Relaxed structures from a DFT study of Cd on B's site in free-standing monolayer h-BN

They can include metastable forms and reference structures, such as a clean host or a free molecule. Learned potentials proposed many of the starting structures, and made any amorphous part.

A slab (B80CdN81, charge +2, net moment 1 μB), relaxed in r2SCAN+rVV10:
162
Lattice="22.4948 0 0 -11.2474 19.4811 0 0 0 16" pbc="T T F"
N -2.5 10.101 6.743
N 0 10.1 6.731
N 2.501 10.101 6.743
B -1.249 10.823 6.726
B 1.25 10.822 6.725
N -1.25 12.267 6.721
N 1.251 12.266 6.715
B 0 12.99 6.719
B 2.503 12.987 6.739
N 0 14.432 6.735
B 9.998 -0.001 6.84
B 12.497 -0.001 6.823
N 9.996 1.443 6.845
N 12.499 1.443 6.828
B 11.248 2.165 6.826
N 11.248 3.606 6.817
N 13.749 3.606 6.837
B 9.999 4.326 6.827
B 12.497 4.326 6.813
N 9.998 5.77 6.814
N 12.498 5.77 6.802
N 14.998 5.769 6.825
B 8.748 6.491 6.823
B 11.248 6.493 6.804
B 13.748 6.491 6.805
B 16.245 6.491 6.83
N -3.75 7.937 6.802
N -1.25 7.936 6.814
N 1.251 7.936 6.821
N 3.751 7.937 6.819
N 6.25 7.935 6.817
N 8.749 7.934 6.816
N 11.248 7.935 6.812
N 13.747 7.935 6.804
N 16.246 7.935 6.798
B -5 8.658 6.786
B -2.502 8.659 6.781
B 0.001 8.661 6.784
B 2.503 8.659 6.79
B 5.001 8.658 6.799
B 7.5 8.658 6.815
B 10 8.655 6.826
B 12.496 8.655 6.822
B 14.996 8.658 6.804
N -5 10.101 6.776
N 5.001 10.101 6.777
N 7.5 10.1 6.825
N 14.996 10.1 6.825
B -3.75 10.825 6.759
B 3.751 10.824 6.754
B 6.252 10.82 6.81
B 16.244 10.821 6.815
N -3.751 12.267 6.772
N 3.752 12.266 6.757
N 6.251 12.264 6.841
B -4.999 12.986 6.835
B -2.502 12.988 6.754
B 5 12.986 6.813
N -2.502 14.432 6.781
N 2.502 14.432 6.759
B -1.249 15.152 6.766
B 1.25 15.152 6.754
B 3.752 15.153 6.818
N -1.251 16.596 6.795
N 1.251 16.596 6.779
B 0 17.318 6.791
B 2.502 17.317 6.821
N 0 18.76 6.811
N 2.502 18.76 6.841
B 7.499 0.001 6.947
B 14.997 0.001 6.904
N 7.494 1.443 6.949
N 15.002 1.443 6.905
B 8.745 2.163 6.883
B 13.75 2.163 6.852
N 8.747 3.606 6.866
N 16.249 3.606 6.93
B 7.498 4.329 6.894
B 14.998 4.329 6.858
N 4.999 5.77 6.918
N 7.498 5.77 6.855
N 17.497 5.769 6.883
B -3.753 6.499 6.873
B -1.253 6.5 6.915
B 1.255 6.5 6.926
B 3.755 6.5 6.9
B 6.251 6.492 6.859
N 9.999 10.099 6.865
N 12.497 10.099 6.865
B 8.748 10.82 6.873
B 11.248 10.821 6.905
B 13.747 10.82 6.876
N -6.25 12.265 6.857
N 8.75 12.263 6.942
B 7.499 12.982 6.926
B 14.997 12.983 6.944
N -5.001 14.431 6.886
N 5.002 14.43 6.853
B -3.751 15.154 6.85
N -3.752 16.596 6.891
N 3.753 16.596 6.852
B -2.502 17.316 6.851
B 4.997 17.316 6.947
N -2.501 18.76 6.874
B 6.248 2.165 7.02
B 16.248 2.164 6.973
N 6.247 3.607 6.975
B 5.002 4.329 7.005
B 17.495 4.329 6.963
N -2.502 5.779 6.95
N 0.001 5.777 6.996
N 2.504 5.78 6.975
N 11.248 12.262 6.995
N 13.746 12.264 6.952
B 10.001 12.98 7.033
B 12.495 12.981 7.04
N -7.497 14.423 7.03
N 7.498 14.423 7.004
B -6.249 15.147 6.992
B 6.25 15.146 6.958
N 6.25 16.593 7.025
B -4.997 17.316 6.991
N -4.998 18.76 7.024
N 4.999 18.76 6.976
B 17.485 0.001 7.106
N 4.995 1.445 7.15
N 17.502 1.444 7.1
N 3.749 3.608 7.138
N 18.747 3.607 7.096
B 19.98 4.349 7.098
B 2.516 4.351 7.127
N -6.249 16.593 7.066
B 5.009 0.001 7.153
B 18.746 2.167 7.211
B 0.001 4.358 7.19
N 9.999 14.422 7.173
N 12.496 14.422 7.182
B 8.742 15.129 7.155
B 13.753 15.131 7.175
B -7.487 17.307 7.238
B 7.487 17.305 7.203
B 3.75 2.168 7.255
N -1.261 3.64 7.262
N 1.262 3.642 7.281
B 11.247 15.141 7.294
N -8.734 16.569 7.319
N 8.733 16.568 7.297
N -7.48 18.757 7.298
N 7.48 18.756 7.259
N 2.498 1.45 7.508
N 19.997 1.448 7.473
N 11.246 16.579 7.537
B -1.285 2.233 7.557
B 1.285 2.234 7.576
B -9.967 17.269 7.601
B 9.965 17.264 7.589
B -8.705 19.469 7.581
B 8.7 19.47 7.55
N -0.004 1.738 8.032
N -9.819 18.65 7.967
N 9.801 18.643 7.968
Cd 11.243 19.462 9.285

A slab (B80CdN81, charge +2, net moment 1 μB), relaxed in r2SCAN+rVV10:
162
Lattice="22.4948 0 0 -11.2474 19.4811 0 0 0 16" pbc="T T F"
B 9.998 0.001 6.828
B 12.497 0.001 6.827
N 9.997 1.444 6.835
N 12.498 1.444 6.835
B 11.247 2.165 6.828
N 11.247 3.608 6.827
B 9.998 4.329 6.831
B 12.497 4.329 6.833
N 9.998 5.772 6.821
N 12.497 5.772 6.823
B 8.748 6.493 6.824
B 11.247 6.494 6.816
B 13.746 6.494 6.829
N -3.75 7.936 6.833
N -1.25 7.934 6.848
N 1.25 7.934 6.846
N 3.75 7.936 6.829
N 6.249 7.935 6.814
N 8.748 7.936 6.813
N 11.247 7.937 6.816
N 13.746 7.937 6.817
N 16.246 7.935 6.821
B -5 8.658 6.809
B -2.501 8.657 6.813
B 0 8.657 6.818
B 2.501 8.657 6.811
B 5 8.658 6.804
B 7.499 8.658 6.808
B 9.998 8.658 6.819
B 12.497 8.658 6.822
B 14.996 8.658 6.814
N -5 10.101 6.788
N -2.5 10.1 6.773
N 0 10.099 6.769
N 2.5 10.1 6.772
N 5 10.101 6.783
N 7.5 10.102 6.811
N 9.998 10.102 6.842
N 12.497 10.102 6.845
N 14.995 10.101 6.817
B -6.249 10.822 6.809
B -3.75 10.822 6.776
B -1.25 10.822 6.761
B 1.25 10.822 6.76
B 3.75 10.822 6.772
B 6.249 10.822 6.802
B 8.749 10.823 6.847
N -6.249 12.265 6.835
N -3.75 12.266 6.78
N -1.25 12.265 6.752
N 1.25 12.265 6.751
N 3.751 12.266 6.774
N 6.25 12.265 6.827
B -5 12.986 6.822
B -2.5 12.987 6.77
B 0 12.987 6.751
B 2.5 12.987 6.765
B 5 12.987 6.813
N -2.501 14.431 6.787
N 0 14.431 6.76
N 2.501 14.431 6.781
N 5.001 14.431 6.85
B -3.749 15.152 6.837
B -1.25 15.152 6.778
B 1.25 15.152 6.774
B 3.75 15.152 6.827
N -1.25 16.596 6.794
N 1.251 16.596 6.791
B -2.499 17.317 6.836
B 0 17.317 6.794
B 2.499 17.318 6.83
N 0 18.76 6.807
N 2.499 18.761 6.849
B 7.503 0.002 6.919
B 14.992 0.002 6.915
N 7.497 1.444 6.925
N 14.998 1.444 6.925
B 8.748 2.165 6.869
B 13.747 2.166 6.871
N 8.747 3.608 6.858
N 13.747 3.608 6.862
B 7.499 4.329 6.884
B 14.995 4.33 6.89
N 4.999 5.77 6.91
N 7.498 5.771 6.851
N 14.996 5.772 6.857
N 17.496 5.77 6.917
B -1.253 6.497 6.942
B 1.253 6.496 6.94
B 3.753 6.496 6.9
B 6.249 6.493 6.854
B 16.245 6.493 6.861
B 18.742 6.496 6.905
B 11.247 10.822 6.871
B 13.746 10.822 6.852
N 8.75 12.267 6.9
N 11.248 12.266 6.94
N 13.745 12.267 6.906
B -7.498 12.983 6.902
B 7.498 12.983 6.893
N -5 14.431 6.861
B 6.248 15.148 6.937
N -3.75 16.596 6.869
N 3.751 16.596 6.859
B 4.995 17.318 6.946
N -2.499 18.76 6.853
B 6.251 2.167 6.995
B 16.244 2.167 6.997
N 6.249 3.607 6.957
N 16.246 3.608 6.962
B 5.002 4.329 6.988
B 17.492 4.33 6.994
N -2.503 5.775 6.978
N 0 5.773 7.011
N 2.503 5.775 6.974
B 9.999 12.985 6.974
B 12.496 12.984 6.978
N -7.497 14.426 6.977
N 7.498 14.426 6.965
B -6.247 15.147 6.95
N -6.247 16.594 7.022
N 6.248 16.595 7.007
B -4.994 17.317 6.958
N -4.994 18.76 6.991
N 4.994 18.761 6.982
B 5.018 0.004 7.12
B 17.478 0.004 7.113
N 4.999 1.445 7.119
N 17.495 1.445 7.119
N 3.751 3.606 7.113
N 18.743 3.607 7.118
B 2.512 4.343 7.11
B 19.982 4.343 7.114
N 10 14.429 7.099
N 12.496 14.429 7.105
B 8.743 15.134 7.098
B 13.753 15.133 7.108
B 3.754 2.167 7.222
B 18.74 2.168 7.224
B 0 4.348 7.186
B 11.248 15.146 7.21
N 8.734 16.575 7.246
B -7.482 17.306 7.19
B 7.483 17.307 7.178
N -1.261 3.631 7.26
N 1.26 3.63 7.258
N -8.733 16.574 7.258
N -7.473 18.757 7.263
N 7.474 18.757 7.253
N 2.504 1.445 7.462
N 19.99 1.446 7.462
B -1.277 2.217 7.535
B 1.276 2.217 7.535
N 11.247 16.588 7.455
B -9.966 17.266 7.532
B 9.966 17.267 7.527
B -8.689 19.478 7.536
B 8.69 19.478 7.531
N 0 1.681 7.948
N -9.792 18.639 7.949
N 9.792 18.639 7.943
Cd 22.492 -0.001 9.249

A slab (B80CdN81, charge +1, net moment 2 μB), relaxed in r2SCAN+rVV10:
162
Lattice="22.4948 0 0 -11.2474 19.4811 0 0 0 16" pbc="T T F"
B 9.999 0.002 6.832
B 12.496 0.002 6.828
N 9.997 1.444 6.835
N 12.498 1.444 6.832
B 11.248 2.166 6.827
N 11.248 3.608 6.823
B 9.998 4.33 6.83
B 12.497 4.33 6.829
N 9.998 5.772 6.822
N 12.497 5.772 6.821
B 8.749 6.494 6.831
B 11.248 6.493 6.817
B 13.746 6.494 6.831
N 6.249 7.935 6.839
N 8.749 7.936 6.825
N 11.248 7.937 6.821
N 13.747 7.936 6.827
N 16.246 7.935 6.842
B -5.001 8.658 6.84
B 5.001 8.658 6.837
B 7.5 8.657 6.829
B 9.998 8.657 6.829
B 12.497 8.657 6.831
B 14.995 8.657 6.832
N -5 10.1 6.825
N -2.5 10.1 6.819
N 0 10.099 6.818
N 2.5 10.1 6.815
N 5 10.1 6.818
N 7.5 10.101 6.834
N 14.995 10.101 6.84
B -3.75 10.822 6.818
B -1.25 10.822 6.808
B 1.251 10.822 6.805
B 3.75 10.822 6.81
B 6.25 10.82 6.83
B 16.245 10.82 6.839
N -3.75 12.266 6.817
N -1.25 12.265 6.794
N 1.25 12.265 6.79
N 3.751 12.266 6.806
N 6.25 12.265 6.848
B -4.999 12.985 6.849
B -2.5 12.987 6.805
B 0 12.987 6.788
B 2.5 12.987 6.797
B 4.999 12.985 6.835
N -2.501 14.431 6.813
N 0 14.431 6.788
N 2.501 14.431 6.802
B -1.249 15.153 6.801
B 1.25 15.153 6.795
B 3.749 15.152 6.839
N -1.25 16.596 6.81
N 1.25 16.596 6.804
B -2.498 17.318 6.844
B 0 17.318 6.806
B 2.498 17.318 6.834
N 0 18.761 6.814
N 2.499 18.761 6.847
B 7.505 0.002 6.915
B 14.991 0.002 6.905
N 7.497 1.444 6.919
N 14.998 1.445 6.912
B 8.749 2.166 6.867
B 13.746 2.167 6.862
N 8.748 3.608 6.857
N 13.747 3.608 6.854
B 7.501 4.33 6.886
B 14.994 4.33 6.884
N 5 5.77 6.924
N 7.499 5.771 6.859
N 14.997 5.771 6.858
N 17.496 5.77 6.924
B 3.754 6.498 6.921
B 6.251 6.493 6.87
B 16.244 6.494 6.871
B 18.741 6.498 6.922
N -3.75 7.936 6.865
N -1.25 7.935 6.884
N 1.251 7.935 6.883
N 3.751 7.936 6.863
B -2.501 8.659 6.854
B 0 8.659 6.86
B 2.502 8.659 6.851
N 9.999 10.101 6.854
N 12.497 10.101 6.857
B 8.749 10.821 6.863
B 11.248 10.82 6.882
B 13.746 10.82 6.868
N -6.249 12.264 6.861
N 8.75 12.266 6.911
N 11.248 12.265 6.949
N 13.745 12.266 6.92
B 7.498 12.981 6.905
B 14.998 12.981 6.917
N -5 14.431 6.877
N 5.001 14.431 6.861
B 6.247 15.146 6.938
B -3.748 15.151 6.853
N -3.75 16.596 6.876
N 3.751 16.596 6.861
B 4.993 17.317 6.938
N -2.499 18.761 6.856
B 6.252 2.168 6.988
B 16.243 2.168 6.983
N 6.249 3.608 6.955
N 16.246 3.608 6.951
B 5.004 4.33 6.991
B 17.491 4.33 6.989
N -2.503 5.776 6.988
N 0 5.774 7.022
N 2.503 5.776 6.987
B -1.253 6.499 6.962
B 1.254 6.499 6.961
B 9.999 12.982 6.98
B 12.496 12.982 6.985
N -7.497 14.425 6.981
N 7.497 14.426 6.966
B -6.246 15.146 6.954
N -6.247 16.594 7.014
N 6.248 16.594 6.998
B -4.993 17.317 6.953
N -4.994 18.761 6.981
N 4.994 18.761 6.968
B 5.019 0.004 7.105
B 17.476 0.004 7.094
N 4.999 1.445 7.108
N 17.496 1.445 7.102
N 3.751 3.606 7.11
N 18.744 3.606 7.109
B 2.514 4.344 7.109
B 19.981 4.344 7.109
N 10 14.429 7.098
N 12.495 14.429 7.104
B 8.742 15.132 7.092
B 13.753 15.132 7.103
B 3.755 2.168 7.214
B 18.74 2.167 7.211
N -1.261 3.63 7.246
N 1.261 3.631 7.246
B 0 4.348 7.18
B 11.247 15.145 7.207
N -8.734 16.574 7.24
N 8.734 16.574 7.23
B -7.481 17.306 7.174
B 7.482 17.307 7.161
N -7.473 18.757 7.241
N 7.473 18.757 7.232
N 19.99 1.445 7.45
N 11.247 16.589 7.447
N 2.504 1.445 7.452
B -1.277 2.218 7.523
B 1.276 2.218 7.524
B -9.965 17.265 7.519
B 9.963 17.266 7.515
B -8.688 19.477 7.521
B 8.687 19.476 7.517
N 0 1.685 7.935
N -9.787 18.637 7.933
N 9.785 18.636 7.933
Cd 11.245 19.478 9.212

A slab (B80CdN81, net moment 1 μB), relaxed in r2SCAN+rVV10:
162
Lattice="22.4948 0 0 -11.2474 19.4811 0 0 0 16" pbc="T T F"
Cd 0.025 0.012 6.771
N 9.693 18.585 7.734
N 0.046 1.669 8.078
N -9.778 18.688 8.076
B 9.9 17.278 8.242
B 8.665 19.415 8.243
N 19.988 1.42 8.348
N 11.225 16.601 8.347
B 21.231 2.184 8.374
B -9.985 17.296 8.374
B 2.567 0.004 8.493
B 1.29 2.218 8.494
N 2.526 1.457 8.593
B 18.753 2.144 8.627
B 11.234 15.17 8.627
N -1.255 3.613 8.677
N 18.749 3.594 8.737
N 12.487 14.44 8.74
N -8.745 16.588 8.683
N 8.718 16.57 8.713
N 7.461 18.746 8.713
N 17.497 1.437 8.784
B 3.76 2.17 8.846
N 1.271 3.635 8.777
B 0.001 4.332 8.797
B 19.99 4.327 8.769
N 9.993 14.435 8.784
B 13.743 15.149 8.775
B -7.495 17.315 8.803
B 7.477 17.304 8.812
N -7.463 18.763 8.783
B 5.019 0.005 8.943
B 16.253 2.158 8.906
N 16.249 3.603 8.9
B 2.514 4.343 8.938
B 17.5 4.318 8.85
N -2.5 5.768 8.893
N 17.498 5.764 8.907
B 18.745 6.489 8.928
N 11.245 12.271 8.902
N 13.741 12.272 8.911
B 9.996 12.996 8.907
B 12.49 12.997 8.853
B 14.993 12.989 8.933
N -7.502 14.432 8.9
B 8.735 15.146 8.858
B 6.237 19.473 8.859
N 5.008 1.448 8.96
N 15.001 1.442 9.024
N 3.758 3.612 8.957
N 13.751 3.607 9.04
B 15.001 4.326 8.974
N -0.001 5.768 8.952
N 14.999 5.77 8.975
B -1.252 6.49 8.963
B 1.249 6.492 9.045
B 13.75 6.493 9.012
B 16.249 6.489 8.952
N -3.75 7.933 8.986
N -1.252 7.932 9.04
N 13.748 7.937 9
N 16.247 7.934 8.973
B -5 8.656 8.99
B -2.502 8.655 9.034
B 12.498 8.661 9.013
B 14.997 8.658 8.982
N -5.001 10.1 9.013
N 9.999 10.105 9.041
N 12.496 10.105 8.977
N 14.994 10.103 8.974
B -6.251 10.823 8.992
B 11.247 10.828 8.975
B 13.744 10.828 8.955
N -6.252 12.267 8.99
N 8.749 12.271 9.025
B -5.003 12.987 9.038
N -5.004 14.431 9.046
N 7.494 14.426 9.034
B -6.253 15.151 8.97
N -6.252 16.596 8.959
N 6.238 16.589 9.024
N 4.993 18.757 9.035
B 7.504 0.001 9.129
B 14.996 -0.002 9.078
N 7.502 1.445 9.133
N 12.501 1.443 9.139
B 6.254 2.168 9.073
B 13.753 2.163 9.071
N 6.254 3.61 9.104
N 11.252 3.609 9.128
B 5.005 4.332 9.071
B 7.504 4.332 9.144
B 10.003 4.331 9.14
B 12.502 4.329 9.078
N 2.504 5.778 9.055
N 5.002 5.774 9.13
N 10.002 5.774 9.125
N 12.5 5.773 9.057
B 3.753 6.498 9.125
B 8.752 6.497 9.14
B 11.251 6.496 9.082
N 1.248 7.933 9.115
N 8.751 7.94 9.128
N 11.249 7.939 9.057
B -0.003 8.654 9.103
B 10 8.662 9.078
N -2.502 10.098 9.076
N -0.003 10.097 9.147
N 7.501 10.105 9.138
B -3.752 10.821 9.056
B -1.253 10.82 9.129
B 8.75 10.829 9.071
N -3.753 12.265 9.078
B -2.503 12.985 9.13
B 7.497 12.988 9.077
B 6.245 15.149 9.085
B -3.753 15.151 9.108
N -3.753 16.594 9.121
B -5 17.316 9.051
B 4.995 17.314 9.086
N -4.99 18.76 9.062
B 10.001 0 9.19
B 12.499 0 9.171
N 10.001 1.444 9.178
B 8.752 2.166 9.161
B 11.252 2.165 9.152
N 8.753 3.61 9.157
N 7.502 5.775 9.156
B 6.252 6.496 9.159
N 3.75 7.938 9.171
N 6.251 7.939 9.175
B 2.498 8.656 9.166
B 5.001 8.66 9.186
B 7.501 8.662 9.151
N 2.497 10.099 9.198
N 4.999 10.102 9.199
B 1.247 10.82 9.189
B 3.748 10.822 9.21
B 6.25 10.824 9.169
N -1.254 12.263 9.158
N 1.246 12.263 9.213
N 3.747 12.264 9.221
N 6.248 12.265 9.158
B -0.004 12.985 9.198
B 2.497 12.985 9.225
B 4.998 12.986 9.191
N -2.504 14.429 9.151
N -0.004 14.428 9.214
N 2.496 14.428 9.229
N 4.996 14.428 9.176
B -1.253 15.15 9.192
B 1.247 15.15 9.226
B 3.747 15.151 9.199
N -1.253 16.594 9.202
N 1.247 16.594 9.222
N 3.746 16.593 9.177
B -2.501 17.316 9.17
B -0.001 17.316 9.213
B 2.498 17.316 9.192
N -2.497 18.759 9.176
N 0.001 18.759 9.202
N 2.499 18.759 9.159

A slab (B80CdN81, net moment 3 μB), relaxed in r2SCAN+rVV10:
162
Lattice="22.4948 0 0 -11.2474 19.4811 0 0 0 16" pbc="T T F"
Cd 0.003 -0.001 6.776
N 0 1.579 8.464
N -9.881 18.692 8.471
N 9.88 18.691 8.465
B 2.517 0.005 8.74
B 19.977 0.005 8.736
B 1.263 2.177 8.738
B 21.232 2.177 8.735
B 9.993 17.298 8.74
B 12.501 17.299 8.741
N 2.508 1.448 8.799
N 19.987 1.448 8.794
N 11.247 16.585 8.801
B 3.753 2.167 8.942
B 18.742 2.167 8.937
N -1.255 3.62 8.901
N 1.255 3.62 8.904
B 0 4.335 8.946
B 11.247 15.147 8.943
N -8.74 16.584 8.903
N 8.74 16.584 8.907
B -7.493 17.313 8.946
B 7.493 17.313 8.949
N -7.485 18.758 8.903
N 7.484 18.758 8.903
B 5.006 0.002 8.997
B 17.489 0.002 8.997
N 5.002 1.445 9.006
N 17.493 1.445 9.003
N 3.752 3.609 9.008
N 18.743 3.609 9.003
B -2.505 4.334 8.996
B 2.505 4.334 9
N 9.998 14.427 9.01
N 12.497 14.427 9.007
B -8.746 15.145 8.997
B 8.746 15.145 9.003
B 7.5 0 9.127
B 14.995 0 9.13
N 7.499 1.443 9.129
N 14.996 1.443 9.13
B 6.25 2.165 9.084
B 16.245 2.165 9.083
N 6.25 3.608 9.111
N 16.245 3.608 9.108
B 5 4.33 9.086
B 17.494 4.33 9.082
N -2.501 5.775 9.08
N 0 5.774 9.055
N 2.501 5.775 9.084
N 4.999 5.772 9.133
N 17.495 5.772 9.129
B -3.75 6.495 9.128
B -1.25 6.495 9.098
B 1.25 6.495 9.1
B 3.75 6.495 9.132
N 8.748 12.265 9.136
N 11.248 12.264 9.112
N 13.747 12.265 9.129
B -7.498 12.985 9.127
B 7.498 12.986 9.135
B 9.998 12.986 9.089
B 12.497 12.986 9.085
N -7.497 14.428 9.078
N 7.497 14.428 9.088
B -6.247 15.151 9.094
B 6.248 15.151 9.103
N -6.246 16.594 9.051
N 6.247 16.594 9.059
B -4.997 17.316 9.094
B 4.997 17.316 9.101
N -4.996 18.759 9.078
N 4.996 18.759 9.083
B 9.998 0 9.186
B 12.497 0 9.188
N 9.998 1.443 9.186
N 12.497 1.443 9.187
B 8.748 2.165 9.165
B 11.247 2.165 9.192
B 13.747 2.165 9.166
N 8.748 3.608 9.175
N 11.247 3.608 9.197
N 13.747 3.608 9.174
B 7.499 4.329 9.157
B 9.998 4.329 9.193
B 12.497 4.329 9.193
B 14.996 4.329 9.154
N 7.499 5.772 9.177
N 9.998 5.772 9.2
N 12.497 5.772 9.2
N 14.996 5.772 9.174
B 6.249 6.493 9.169
B 8.748 6.494 9.194
B 11.247 6.494 9.203
B 13.747 6.494 9.192
B 16.246 6.494 9.165
N -3.749 7.937 9.17
N -1.25 7.937 9.156
N 1.25 7.937 9.158
N 3.75 7.937 9.174
N 6.249 7.936 9.19
N 8.748 7.936 9.199
N 11.248 7.937 9.201
N 13.747 7.937 9.196
N 16.246 7.936 9.186
B -4.999 8.658 9.186
B -2.499 8.658 9.178
B 0 8.658 9.175
B 2.5 8.658 9.181
B 4.999 8.658 9.191
B 7.499 8.658 9.196
B 9.998 8.658 9.195
B 12.497 8.658 9.193
B 14.996 8.658 9.192
N -4.999 10.101 9.197
N -2.499 10.101 9.204
N 0 10.101 9.206
N 2.5 10.101 9.207
N 4.999 10.101 9.203
N 7.499 10.101 9.191
N 9.998 10.101 9.178
N 12.497 10.101 9.176
N 14.997 10.101 9.186
B -6.248 10.822 9.185
B -3.749 10.823 9.203
B -1.25 10.823 9.212
B 1.25 10.823 9.214
B 3.749 10.823 9.208
B 6.249 10.822 9.192
B 8.748 10.822 9.17
B 11.248 10.822 9.158
B 13.747 10.822 9.166
N -6.248 12.265 9.168
N -3.749 12.266 9.202
N -1.25 12.266 9.221
N 1.25 12.266 9.224
N 3.749 12.266 9.208
N 6.249 12.265 9.177
B -4.999 12.987 9.175
B -2.499 12.987 9.21
B 0 12.987 9.224
B 2.5 12.987 9.215
B 4.999 12.987 9.184
N -4.998 14.43 9.151
N -2.499 14.43 9.202
N 0 14.43 9.222
N 2.5 14.43 9.208
N 4.999 14.43 9.161
B -3.749 15.152 9.169
B -1.25 15.152 9.211
B 1.25 15.152 9.214
B 3.749 15.152 9.177
N -3.749 16.595 9.152
N -1.25 16.595 9.203
N 1.25 16.595 9.206
N 3.749 16.595 9.159
B -2.499 17.316 9.176
B 0 17.316 9.204
B 2.499 17.316 9.181
N -2.499 18.759 9.168
N 0 18.759 9.198
N 2.499 18.76 9.172

A slab (B80CdN81, charge +1, net moment 2 μB), relaxed in HSE06:
162
Lattice="22.4557 0 0 -11.2278 19.4472 0 0 0 16" pbc="T T F"
B 9.982 0.002 6.829
B 12.474 0.002 6.831
N 9.98 1.442 6.832
N 12.476 1.442 6.833
B 11.228 2.162 6.824
N 11.228 3.602 6.82
B 9.981 4.323 6.825
B 12.475 4.323 6.827
N 9.98 5.762 6.817
N 12.475 5.762 6.82
B 8.734 6.482 6.827
B 11.228 6.482 6.815
B 13.722 6.482 6.831
N 6.238 7.922 6.839
N 8.733 7.922 6.822
N 11.228 7.923 6.82
N 13.722 7.922 6.828
N 16.217 7.922 6.845
B 4.993 8.643 6.84
B 7.487 8.642 6.829
B 9.981 8.642 6.827
B 12.475 8.642 6.83
B 14.969 8.642 6.835
B 17.463 8.643 6.844
N -4.991 10.083 6.829
N -2.496 10.083 6.823
N 0 10.082 6.822
N 2.496 10.083 6.821
N 4.991 10.083 6.824
N 7.487 10.083 6.837
N 14.969 10.083 6.843
B -3.744 10.803 6.82
B -1.248 10.804 6.811
B 1.248 10.804 6.811
B 3.744 10.803 6.818
B 6.239 10.802 6.836
B 16.217 10.802 6.842
N -3.744 12.244 6.818
N -1.248 12.244 6.796
N 1.248 12.244 6.796
N 3.744 12.244 6.817
B -4.99 12.963 6.849
B -2.495 12.964 6.806
B 0 12.965 6.792
B 2.495 12.964 6.806
B 4.99 12.963 6.848
N -2.497 14.406 6.811
N 0 14.406 6.791
N 2.496 14.406 6.813
B -1.248 15.126 6.801
B 1.247 15.126 6.802
N -1.248 16.567 6.809
N 1.248 16.567 6.811
B -2.494 17.288 6.841
B 0 17.288 6.808
B 2.493 17.287 6.844
N 0 18.728 6.815
B 7.491 0.003 6.907
B 14.964 0.002 6.91
N 7.484 1.442 6.91
N 14.972 1.442 6.912
B 8.734 2.163 6.86
B 13.722 2.163 6.862
N 6.238 3.602 6.945
N 8.732 3.602 6.851
N 13.723 3.602 6.852
N 16.218 3.601 6.944
B 7.488 4.323 6.879
B 14.968 4.323 6.88
N 4.991 5.76 6.919
N 7.485 5.762 6.854
N 14.97 5.761 6.857
N 17.465 5.76 6.919
B 3.748 6.487 6.92
B 6.24 6.483 6.867
B 16.215 6.482 6.87
B 18.708 6.486 6.92
N -3.744 7.922 6.867
N -1.248 7.921 6.888
N 1.248 7.921 6.888
N 3.744 7.923 6.865
B -2.497 8.644 6.856
B 0 8.644 6.864
B 2.497 8.644 6.855
N 9.981 10.084 6.853
N 12.475 10.084 6.856
B 8.734 10.801 6.864
B 11.228 10.801 6.88
B 13.722 10.801 6.869
N -6.239 12.243 6.862
N 6.239 12.243 6.859
N 8.735 12.245 6.915
N 11.228 12.244 6.946
N 13.721 12.245 6.917
B 7.484 12.958 6.914
B 14.971 12.958 6.915
N -4.992 14.406 6.876
N 4.992 14.405 6.879
B -3.742 15.125 6.851
B 3.742 15.125 6.854
N -3.744 16.567 6.872
N 3.744 16.567 6.877
B -4.984 17.287 6.949
N -2.495 18.728 6.851
N 2.495 18.728 6.854
B 6.242 2.165 6.976
B 16.214 2.164 6.976
B 4.996 4.324 6.981
B 17.46 4.323 6.979
N -2.498 5.765 6.984
N 0 5.764 7.023
N 2.499 5.766 6.986
B -1.251 6.488 6.962
B 1.251 6.488 6.963
B 9.981 12.959 6.979
B 12.474 12.959 6.979
N -7.484 14.401 6.978
N 7.484 14.4 6.981
B -6.235 15.12 6.952
B 6.235 15.12 6.956
N -6.237 16.566 7.011
N 6.236 16.565 7.017
B 4.984 17.286 6.954
N -4.986 18.728 6.972
N 4.986 18.728 6.977
B 5.01 0.005 7.09
B 17.445 0.004 7.093
N 4.99 1.443 7.088
N 17.466 1.442 7.088
N 3.745 3.601 7.094
N 18.711 3.6 7.091
B 2.51 4.337 7.099
B 19.946 4.337 7.097
N 9.982 14.404 7.092
N 12.473 14.404 7.091
B 8.726 15.105 7.096
B 13.729 15.105 7.094
B 3.75 2.165 7.186
B 18.706 2.165 7.184
N -1.258 3.622 7.233
N 1.258 3.623 7.235
B 0 4.341 7.172
B 11.228 15.116 7.187
N -8.72 16.547 7.229
N 8.719 16.546 7.234
B -7.469 17.277 7.164
B 7.468 17.276 7.169
N -7.462 18.725 7.228
N 7.462 18.725 7.232
N 2.499 1.443 7.409
N 19.957 1.442 7.408
N 11.228 16.561 7.41
B 2.555 0 7.484
B 19.901 0 7.486
B -1.278 2.212 7.485
B 1.278 2.212 7.486
B -9.951 17.234 7.485
B 9.95 17.234 7.488
N 0 1.669 7.896
N -9.783 18.613 7.894
N 9.782 18.612 7.897
Cd 0.002 0 9.209
